Relaxed crystal structures

V20PTe15 (Pm), relaxed in PBEsol:
{"group": "Pm", "cell": {"a": 9.77, "b": 7.766, "c": 9.124, "beta": 88.58}, "sites": [["V", "1a", 0, 0, 0], ["V", "1a", 0.3055, 0, 0.3751], ["V", "1a", 0.5779, 0, 0.3512], ["V", "1a", 0.6639, 0, 0.6062], ["V", "1a", 0.4177, 0, 0.6525], ["P", "1a", 0.0789, 0, 0.2554], ["Te", "1a", 0.7284, 0, 0.0783], ["Te", "1a", 0.927, 0, 0.7127], ["Te", "1a", 0.2711, 0, 0.9204], ["V", "1b", 0.0012, 0.5, 0.005], ["V", "1b", 0.3291, 0.5, 0.398], ["V", "1b", 0.5799, 0.5, 0.3521], ["V", "1b", 0.6727, 0.5, 0.6084], ["V", "1b", 0.4129, 0.5, 0.651], ["Te", "1b", 0.0684, 0.5, 0.2919], ["Te", "1b", 0.734, 0.5, 0.086], ["Te", "1b", 0.9322, 0.5, 0.7125], ["Te", "1b", 0.269, 0.5, 0.9287], ["V", "2c", 0.4966, 0.2499, 0.5013], ["V", "2c", 0.8279, 0.2541, 0.8992], ["V", "2c", 0.1736, 0.2391, 0.1131], ["V", "2c", 0.079, 0.2499, 0.8495], ["V", "2c", 0.9264, 0.2367, 0.1616], ["Te", "2c", 0.565, 0.2518, 0.7923], ["Te", "2c", 0.2235, 0.2442, 0.5717], ["Te", "2c", 0.4327, 0.2502, 0.2109], ["Te", "2c", 0.771, 0.2473, 0.4271]]}

V5HTe4 (I4/m), relaxed in PBEsol:
{"group": "I4/m", "cell": {"a": 9.469, "c": 3.96}, "sites": [["V", "2a", 0, 0, 0], ["V", "8h", 0.334, 0.4035, 0], ["Te", "8h", 0.0692, 0.2786, 0], ["H", "2b", 0, 0, 0.5]]}

Cr4V16AsTe15 (Pm), relaxed in r2SCAN:
{"group": "Pm", "cell": {"a": 10.08, "b": 8.151, "c": 9.518, "beta": 87.39}, "sites": [["Cr", "1a", 0.0004, 0, 0.0002], ["V", "1a", 0.301, 0, 0.372], ["V", "1a", 0.5842, 0, 0.336], ["V", "1a", 0.68, 0, 0.6112], ["V", "1a", 0.4105, 0, 0.6544], ["As", "1a", 0.0701, 0, 0.2484], ["Te", "1a", 0.735, 0, 0.0709], ["Te", "1a", 0.9327, 0, 0.7147], ["Te", "1a", 0.2648, 0, 0.9199], ["Cr", "1b", 0, 0.5, 0], ["V", "1b", 0.3164, 0.5, 0.3827], ["V", "1b", 0.5871, 0.5, 0.3374], ["V", "1b", 0.6813, 0.5, 0.6109], ["V", "1b", 0.4095, 0.5, 0.6553], ["Te", "1b", 0.0659, 0.5, 0.2837], ["Te", "1b", 0.7365, 0.5, 0.0739], ["Te", "1b", 0.9323, 0.5, 0.7123], ["Te", "1b", 0.2631, 0.5, 0.9235], ["Cr", "2c", 0.4971, 0.2484, 0.4947], ["V", "2c", 0.8153, 0.251, 0.8855], ["V", "2c", 0.1818, 0.2447, 0.1117], ["V", "2c", 0.0852, 0.2502, 0.8382], ["V", "2c", 0.9157, 0.2445, 0.1606], ["Te", "2c", 0.5631, 0.2503, 0.7825], ["Te", "2c", 0.2308, 0.2481, 0.5673], ["Te", "2c", 0.4335, 0.2504, 0.2097], ["Te", "2c", 0.7646, 0.2474, 0.424]]}
